Relaxed structures from a DFT study of Sb on Si's site next to interstitial C in Si (Fd-3m)

They can include metastable forms, forms that only their symmetry keeps from distorting, and reference structures, such as a clean host or a free molecule. Many lattices were held, and may come from another functional. Learned potentials proposed many of the starting structures, and made any amorphous part.

A supercell with the defect (1 C, 1 Sb and 215 Si atoms, charge +2, net moment 1 μB), relaxed in HSE06:
217
Lattice="16.3327 0 0 0 0 16.3327 0 -16.3327 0" pbc="T T T"
Si 0.67 -15.66 0.698
Si 6.139 -15.652 0.696
Si 11.55 -15.655 0.686
Si 3.409 -12.92 0.696
Si 8.873 -12.921 0.688
Si 14.278 -12.927 0.69
Si 0.677 -10.196 0.689
Si 6.143 -10.185 0.696
Si 11.569 -10.205 0.675
Si 3.405 -7.469 0.687
Si 8.85 -7.483 0.682
Si 14.288 -7.487 0.676
Si 0.67 -4.791 0.688
Si 6.126 -4.766 0.679
Si 11.565 -4.768 0.683
Si 3.401 -2.057 0.697
Si 14.268 -2.061 0.696
Si 8.848 -2.044 0.679
Si 4.773 -14.288 2.042
Si 10.21 -14.289 2.045
Si 15.64 -14.289 2.041
Si 2.04 -11.557 2.04
Si 7.508 -11.557 2.036
Si 12.92 -11.563 2.043
Si 4.773 -8.823 2.036
Si 10.211 -8.846 2.04
Si 15.646 -8.837 2.043
Si 2.039 -6.127 2.045
Si 7.487 -6.123 2.041
Si 12.929 -6.128 2.041
Si 4.768 -3.414 2.046
Si 10.206 -3.404 2.041
Si 15.64 -3.425 2.037
Si 2.038 -0.69 2.043
Si 7.497 -0.685 2.046
Si 12.906 -0.69 2.035
Si 3.403 -15.652 3.386
Si 8.859 -15.653 3.399
Si 14.263 -15.655 3.377
Si 0.672 -12.921 3.388
Si 6.145 -12.92 3.381
Si 11.557 -12.924 3.398
Si 3.405 -10.18 3.377
Si 8.856 -10.202 3.409
Si 14.282 -10.199 3.394
Si 0.675 -7.474 3.399
Si 6.131 -7.479 3.408
Si 11.569 -7.486 3.402
Si 3.403 -4.776 3.399
Si 8.848 -4.765 3.4
Si 14.285 -4.773 3.41
Si 0.671 -2.062 3.382
Si 6.133 -2.05 3.394
Si 11.563 -2.047 3.407
Si 2.038 -14.287 4.73
Si 7.508 -14.277 4.74
Si 12.906 -14.297 4.74
Si 15.643 -11.56 4.743
Si 4.79 -11.53 4.704
Si 2.048 -8.823 4.74
Si 2.029 -3.424 4.741
Si 4.767 -0.683 4.736
Si 15.613 -0.706 4.705
Si 10.212 -11.563 4.772
Si 7.494 -8.838 4.764
Si 12.928 -8.844 4.765
Si 4.764 -6.128 4.765
Si 10.208 -6.125 4.762
Si 15.648 -6.128 4.772
Si 7.488 -3.405 4.762
Si 12.923 -3.41 4.765
Si 10.212 -0.68 4.765
Si 0.631 -15.666 6.03
Si 3.417 -12.88 6.031
Si 6.152 -15.658 6.07
Si 11.569 -15.652 6.127
Si 8.849 -12.927 6.127
Si 14.25 -12.916 6.073
Si 0.667 -10.167 6.073
Si 6.128 -10.2 6.116
Si 11.574 -10.203 6.132
Si 3.403 -7.486 6.127
Si 8.853 -7.482 6.126
Si 14.287 -7.49 6.131
Si 0.678 -4.765 6.128
Si 6.132 -4.773 6.118
Si 11.566 -4.769 6.126
Si 3.409 -2.068 6.072
Si 8.857 -2.049 6.117
Si 14.285 -2.045 6.118
Si 15.586 -14.322 7.38
Si 4.833 -14.208 7.352
Si 2.072 -11.502 7.38
Si 1.96 -0.747 7.353
Si 10.212 -14.286 7.485
Si 7.488 -11.558 7.481
Si 12.937 -11.571 7.485
Si 15.655 -8.853 7.485
Si 4.768 -8.848 7.483
Si 10.212 -8.844 7.486
Si 2.038 -6.128 7.486
Si 7.488 -6.126 7.487
Si 12.928 -6.128 7.486
Si 4.741 -3.423 7.46
Si 10.21 -3.405 7.487
Si 15.643 -3.403 7.483
Si 7.508 -0.657 7.458
Si 12.932 -0.684 7.484
Si 3.172 -15.419 8.442
Si 0.735 -12.984 8.602
Si 8.857 -15.65 8.849
Si 14.287 -15.639 8.837
Si 6.124 -12.922 8.844
Si 11.575 -12.927 8.847
Si 14.353 -10.269 8.85
Si 3.39 -10.203 8.837
Si 8.85 -10.203 8.846
Si 0.678 -7.491 8.847
Si 6.128 -7.488 8.846
Si 11.589 -7.505 8.849
Si 8.849 -4.765 8.845
Si 14.287 -4.767 8.847
Si 6.165 -2.08 8.756
Si 0.674 -2.04 8.846
Si 11.571 -2.044 8.846
Si 3.401 -4.773 8.851
C 1.986 -14.231 9.143
Si 7.518 -14.254 10.196
Si 12.931 -14.292 10.208
Si 15.763 -11.68 10.187
Si 4.761 -11.559 10.195
Si 10.221 -11.556 10.204
Si 12.967 -8.884 10.199
Si 2.042 -8.848 10.208
Si 7.49 -8.845 10.208
Si 4.765 -6.131 10.207
Si 10.217 -6.134 10.206
Si 15.639 -6.139 10.204
Si 2.003 -3.436 10.199
Si 7.481 -3.398 10.218
Si 12.927 -3.407 10.208
Si 10.214 -0.682 10.207
Si 15.64 -0.679 10.196
Sb 4.609 -0.529 10.181
Si 2.049 -14.3 10.911
Si 11.571 -15.653 11.569
Si 8.868 -12.907 11.574
Si 14.313 -12.95 11.561
Si 0.701 -10.231 11.56
Si 6.126 -10.204 11.57
Si 11.585 -10.209 11.566
Si 3.403 -7.488 11.57
Si 8.852 -7.486 11.568
Si 14.291 -7.503 11.567
Si 0.656 -4.786 11.575
Si 6.121 -4.769 11.567
Si 11.569 -4.77 11.568
Si 8.851 -2.038 11.566
Si 14.286 -2.044 11.571
Si 6.217 -15.527 11.676
Si 3.276 -2.137 11.679
Si 0.548 -15.79 11.792
Si 3.54 -12.801 11.793
Si 10.214 -14.289 12.928
Si 7.494 -11.559 12.933
Si 12.948 -11.574 12.919
Si 15.657 -8.867 12.918
Si 4.767 -8.841 12.932
Si 10.219 -8.846 12.924
Si 2.039 -6.132 12.929
Si 7.492 -6.123 12.928
Si 12.928 -6.137 12.924
Si 10.206 -3.409 12.928
Si 15.641 -3.412 12.935
Si 12.922 -0.684 12.933
Si 15.588 -14.272 13.034
Si 2.022 -11.507 13.034
Si 4.775 -3.423 12.955
Si 7.504 -0.692 12.953
Si 4.824 -14.273 13.081
Si 2.022 -0.741 13.08
Si 14.246 -15.673 14.346
Si 8.859 -15.644 14.3
Si 0.675 -12.926 14.344
Si 11.579 -12.929 14.282
Si 3.423 -10.164 14.345
Si 8.857 -10.199 14.288
Si 14.293 -10.21 14.288
Si 0.679 -7.497 14.282
Si 6.131 -7.482 14.288
Si 11.569 -7.487 14.291
Si 3.393 -4.778 14.301
Si 8.848 -4.765 14.291
Si 14.281 -4.776 14.289
Si 6.123 -2.04 14.304
Si 11.563 -2.049 14.289
Si 3.409 -15.661 14.358
Si 6.182 -12.888 14.373
Si 0.637 -2.1 14.374
Si 10.218 -11.565 15.641
Si 7.495 -8.839 15.648
Si 12.931 -8.848 15.648
Si 15.648 -6.137 15.641
Si 12.921 -3.413 15.649
Si 2.038 -14.289 15.69
Si 7.518 -14.293 15.687
Si 12.904 -14.286 15.677
Si 15.637 -11.555 15.676
Si 4.775 -11.545 15.691
Si 2.035 -8.823 15.676
Si 4.768 -6.126 15.652
Si 10.209 -6.126 15.652
Si 2.043 -3.436 15.688
Si 7.49 -3.407 15.654
Si 4.777 -0.695 15.69
Si 10.208 -0.686 15.651
Si 15.627 -0.692 15.692
